Relaxed surfaces of BeZn3Te4 (P-43m)

Miller indices refer to the conventional cell with roughly a = 6.0 Å. A slab's termination, or an adsorbate's site, needn't be the most stable one. Unless it was free, the lattice is the bulk crystal's, which may come from another functional.

A (110) slab (3 Be, 12 Te and 9 Zn atoms), relaxed in r2SCAN+rVV10 with the first 8 atoms held:
24
Lattice="5.9719 0 0 0 8.4456 0 0 0 24.9068" pbc="T T F"
Zn 0 0 11.353
Te 4.542 2.201 11.353
Be 0 4.223 11.353
Te 4.542 6.244 11.353
Te 1.429 4.223 13.374
Zn 2.986 2.111 13.464
Zn 2.986 6.334 13.464
Te 1.429 0 13.554
Te 4.453 1.993 6.938
Te 4.453 6.453 6.938
Zn 5.555 4.223 7.627
Be 5.572 0 7.669
Te 1.459 0 9.174
Zn 3.047 2.113 9.158
Zn 3.047 6.333 9.158
Te 1.473 4.223 9.374
Be 0.006 0 15.603
Te 4.578 2.034 15.558
Te 4.578 6.412 15.558
Zn 0.097 4.223 15.673
Zn 2.574 2.077 17.161
Zn 2.574 6.369 17.161
Te 1.19 0 17.735
Te 1.42 4.223 17.94

A (100) slab (3 Be, 12 Te and 9 Zn atoms), relaxed in r2SCAN+rVV10:
24
Lattice="5.9719 0 0 0 5.9719 0 0 0 32.1757" pbc="T T F"
Zn 2.986 0 8.442
Te 4.794 1.605 8.598
Te 1.178 4.367 8.598
Zn 2.986 2.986 10.049
Be 0 0 10.136
Te 1.463 1.42 11.548
Te 4.509 4.551 11.548
Zn 2.986 0 13.136
Zn 0 2.986 13.072
Te 4.556 1.438 14.66
Te 1.416 4.534 14.66
Be 0 0 16.088
Zn 2.986 2.986 16.088
Te 1.438 1.416 17.516
Te 4.534 4.556 17.516
Zn 0 2.986 19.04
Zn 2.986 0 19.104
Te 4.551 1.463 20.627
Te 1.42 4.509 20.627
Be 0 0 22.04
Zn 2.986 2.986 22.127
Te 1.605 1.178 23.577
Te 4.367 4.794 23.577
Zn 0 2.986 23.734

A (210) slab (4 Be, 16 Te and 12 Zn atoms), relaxed in r2SCAN+rVV10 with the first 14 atoms held:
32
Lattice="5.9719 0 0 0 13.3536 0 0 0 26.2782" pbc="T T F"
Zn 2.986 4.006 11.136
Be 0 10.683 11.136
Te 4.542 12.601 11.775
Te 1.429 5.981 11.889
Zn 0 1.335 12.471
Zn 2.986 8.012 12.471
Te 1.429 10.044 13.054
Te 4.542 3.424 13.168
Be 0 5.341 13.807
Zn 2.986 12.018 13.807
Te 4.542 7.259 14.446
Te 1.429 0.639 14.56
Zn 2.986 2.671 15.142
Zn 0 9.348 15.142
Te 4.261 1.029 7.7
Zn 5.867 12.655 8.356
Be 5.449 2.635 9.045
Te 4.345 4.712 8.957
Te 1.539 11.051 9.181
Zn 2.9 13.243 9.772
Zn 5.513 6.594 10.258
Te 1.393 2.022 10.376
Te 4.425 8.887 10.4
Te 1.261 4.589 15.79
Te 4.515 11.454 15.849
Zn 2.538 6.769 15.97
Be 5.89 0.084 16.476
Te 4.706 2.15 17.143
Te 1.307 8.559 17.325
Zn 2.463 10.805 17.28
Zn 2.889 0.75 17.966
Te 1.054 12.596 18.552

A (331) slab (8 Be, 32 Te and 24 Zn atoms), relaxed in r2SCAN+rVV10 with the first 27 atoms held:
64
Lattice="8.4456 0 0 4.2228 18.4067 0 0 0 24.2949" pbc="T T F"
Te 2.201 3.453 9.987
Te 6.244 3.453 9.987
Te 4.223 12.512 10.045
Be 4.223 4.844 10.315
Zn 8.446 4.844 10.315
Zn 6.334 14.047 10.315
Zn 10.557 14.047 10.315
Te 8.446 18.365 11.24
Te 2.201 9.265 11.357
Te 6.244 9.265 11.357
Te 4.223 18.324 11.415
Zn 2.111 1.453 11.685
Zn 6.334 1.453 11.685
Be 4.223 10.656 11.685
Zn 8.446 10.656 11.685
Te 4.223 5.771 12.61
Te 6.244 15.078 12.727
Te 10.647 15.078 12.727
Te 8.446 5.73 12.785
Zn 2.111 7.266 13.055
Zn 6.334 7.266 13.055
Be 4.223 16.469 13.055
Zn 8.446 16.469 13.055
Te 4.223 11.584 13.98
Te 2.021 2.484 14.097
Te 6.424 2.484 14.097
Te 8.446 11.543 14.155
Te 8.446 0.832 7.039
Te 6.468 10.078 7.13
Te 10.423 10.078 7.13
Te 4.223 0.572 7.182
Zn 2.142 1.76 8.017
Zn 6.304 1.76 8.017
Zn 4.223 10.963 7.958
Be 8.446 11.001 8.073
Te 8.446 6.623 8.48
Te 6.43 15.889 8.526
Te 10.461 15.889 8.526
Te 4.223 6.535 8.602
Zn 4.223 17.255 8.817
Zn 2.12 8.047 8.851
Zn 6.325 8.047 8.851
Be 8.446 17.2 8.883
Te 8.446 12.539 9.944
Zn 4.223 3.939 14.487
Be 8.446 3.879 14.458
Zn 6.326 13.123 14.485
Zn 10.565 13.123 14.485
Be 8.446 9.487 15.247
Zn 2.11 0.268 15.269
Zn 6.335 0.268 15.269
Zn 4.223 9.451 15.274
Te 4.223 17.257 15.439
Te 1.995 8.264 15.673
Te 6.45 8.264 15.673
Te 8.446 17.311 15.744
Zn 2.068 5.862 16.606
Zn 6.378 5.862 16.606
Be 8.446 15.082 16.643
Zn 4.223 14.99 16.686
Te 8.446 4.416 16.863
Te 4.223 4.61 17.073
Te 6.469 13.832 17.064
Te 10.422 13.832 17.064
